Relaxed surfaces of Fe3Ni4 (I4/mmm)

Miller indices refer to the conventional cell with roughly a = 2.9 Å, c = 18.5 Å. A slab's termination, or an adsorbate's site, needn't be the most stable one. Unless it was free, the lattice is the bulk crystal's, which may come from another functional.

A (001) slab (6 Fe and 8 Ni atoms, net moment 23.4 μB), relaxed in r2SCAN with the first 6 atoms held:
14
Lattice="2.8641 0 0 0 2.8641 0 0 0 31.8175" pbc="T T F"
Fe 0 0 12.402
Fe 1.432 1.432 13.901
Ni 0 0 15.197
Ni 1.432 1.432 16.621
Fe 0 0 17.927
Ni 1.432 1.432 19.233
Ni 0 0 7.089
Fe 1.432 1.432 8.381
Ni 0 0 9.692
Ni 1.432 1.432 11.107
Ni 0 0 20.664
Fe 1.432 1.432 21.954
Fe 0 0 23.477
Ni 1.432 1.432 24.75

A (107) slab (18 Fe and 24 Ni atoms, net moment 70.2 μB), relaxed in r2SCAN:
42
Lattice="2.8641 0 0 -1.4321 13.8458 0 0 0 24.1152" pbc="T T F"
Fe 1.432 3.341 6.972
Fe 0 9.209 7.07
Fe 1.432 11.309 7.054
Ni 0 1.376 7.219
Ni 0 5.242 7.19
Ni 1.432 7.254 7.223
Ni 0 13.22 7.277
Ni 0 3.379 8.905
Ni 0 11.31 8.956
Fe 1.432 1.442 9.129
Ni 1.432 5.385 9.139
Fe 0 7.316 9.122
Fe 1.432 9.376 9.111
Ni 1.432 13.327 9.246
Ni 1.432 3.343 10.954
Fe 0 5.258 11.041
Ni 0 9.286 11.04
Ni 1.432 11.316 10.994
Ni 0 1.328 11.058
Fe 1.432 7.333 11.204
Fe 0 13.243 11.179
Fe 0 3.1 12.912
Fe 0 11.036 12.936
Ni 1.432 1.147 13.075
Fe 1.432 5.175 13.074
Ni 1.432 9.105 13.058
Ni 1.432 12.963 13.121
Ni 0 7.09 13.161
Ni 1.432 10.952 14.87
Fe 0 1.057 15.004
Fe 1.432 3.117 14.993
Ni 0 5.048 14.977
Fe 0 8.991 14.987
Ni 1.432 7.054 15.21
Ni 0 12.969 15.16
Ni 0 11.059 16.839
Ni 0 3.179 16.892
Ni 1.432 5.191 16.926
Ni 1.432 9.057 16.896
Fe 1.432 1.224 17.046
Fe 0 7.092 17.144
Fe 1.432 12.97 17.062

A (105) slab (15 Fe and 20 Ni atoms, net moment 58.8 μB), relaxed in r2SCAN:
35
Lattice="2.8641 0 0 -1.4321 11.9369 0 0 0 25.351" pbc="T T F"
Fe 0 10.944 7.378
Ni 1.432 9.006 7.645
Ni 0 6.996 7.836
Fe 1.432 5.094 7.872
Ni 0 3.15 8.33
Ni 1.432 1.187 8.593
Fe 1.432 11.294 9.283
Fe 0 9.257 9.529
Ni 0 5.309 9.773
Ni 1.432 7.334 9.762
Fe 1.432 3.404 10.242
Ni 0 1.499 10.603
Ni 0 11.46 11.231
Fe 1.432 9.552 11.576
Fe 0 7.472 11.665
Ni 1.432 5.544 11.819
Ni 0 3.537 12.14
Fe 1.432 1.629 12.676
Ni 1.432 11.657 13.211
Ni 0 9.65 13.532
Fe 1.432 7.722 13.686
Fe 0 5.642 13.775
Ni 1.432 3.734 14.12
Ni 0 1.758 14.748
Fe 0 11.79 15.109
Ni 0 7.86 15.589
Ni 1.432 9.885 15.578
Fe 1.432 5.938 15.822
Fe 0 3.9 16.068
Ni 1.432 2.071 16.758
Ni 0 0.107 17.021
Ni 1.432 8.199 17.515
Fe 0 10.1 17.479
Ni 0 6.188 17.706
Fe 1.432 4.251 17.973
